Relaxed crystal structures

Ba2Pd17 (R-3m), relaxed in r2SCAN:
{"group": "R-3m", "cell": {"a": 9.274, "c": 13.51}, "sites": [["Ba", "6c", 0, 0, 0.3403], ["Pd", "6c", 0, 0, 0.0989], ["Pd", "9d", 0.5, 0, 0.5], ["Pd", "18f", 0.2924, 0, 0], ["Pd", "18h", 0.1664, 0.8336, 0.1783]]}

Pd4AuCd3 (Pmmm), relaxed in r2SCAN:
{"group": "Pmmm", "cell": {"a": 3.682, "b": 4.263, "c": 8.513}, "sites": [["Pd", "1a", 0, 0, 0], ["Pd", "1c", 0, 0, 0.5], ["Pd", "2r", 0, 0.5, 0.2518], ["Au", "1f", 0.5, 0.5, 0], ["Cd", "1h", 0.5, 0.5, 0.5], ["Cd", "2s", 0.5, 0, 0.2441]]}

BaPd6Ga4 (P-6m2), relaxed in r2SCAN:
{"group": "P-6m2", "cell": {"a": 7.38, "c": 4.004}, "sites": [["Ba", "1a", 0, 0, 0], ["Pd", "3j", 0.5329, 0.4671, 0], ["Pd", "3k", 0.2042, 0.7958, 0.5], ["Ga", "1c", "1/3", "2/3", 0], ["Ga", "3k", 0.7945, 0.2055, 0.5]]}

TaPd5 (Cmmm), relaxed in r2SCAN:
{"group": "Cmmm", "cell": {"a": 3.951, "b": 11.634, "c": 3.96}, "sites": [["Ta", "2a", 0, 0, 0], ["Pd", "2c", 0.5, 0, 0.5], ["Pd", "4i", 0, 0.3407, 0], ["Pd", "4j", 0, 0.1637, 0.5]]}

TaPd5 (C2/m), relaxed in r2SCAN:
{"group": "C2/m", "cell": {"a": 8.883, "b": 3.849, "c": 5.6, "beta": 108.64}, "sites": [["Ta", "2a", 0, 0, 0], ["Pd", "2c", 0, 0, 0.5], ["Pd", "4i", 0.3352, 0, 0.1671], ["Pd", "4i", 0.3399, 0, 0.6771]]}

Pd5HgSb (P4/mmm), relaxed in r2SCAN:
{"group": "P4/mmm", "cell": {"a": 4.073, "c": 7.346}, "sites": [["Pd", "1a", 0, 0, 0], ["Pd", "4i", 0, 0.5, 0.2734], ["Hg", "1c", 0.5, 0.5, 0], ["Sb", "1b", 0, 0, 0.5]]}

Tb2Pd5Ge2 (P4/mmm), relaxed in r2SCAN:
{"group": "P4/mmm", "cell": {"a": 4.192, "c": 9.064}, "sites": [["Tb", "1a", 0, 0, 0], ["Tb", "1b", 0, 0, 0.5], ["Pd", "1c", 0.5, 0.5, 0], ["Pd", "4i", 0, 0.5, 0.2235], ["Ge", "2h", 0.5, 0.5, 0.3668]]}

Tb2Pd5Ge2 (C2/m), relaxed in r2SCAN:
{"group": "C2/m", "cell": {"a": 12.268, "b": 3.865, "c": 7.639, "beta": 116.06}, "sites": [["Tb", "4i", 0.5815, 0, 0.3459], ["Pd", "2a", 0, 0, 0], ["Pd", "4i", 0.3404, 0, 0.0118], ["Pd", "4i", 0.8919, 0, 0.3326], ["Ge", "4i", 0.231, 0, 0.2244]]}
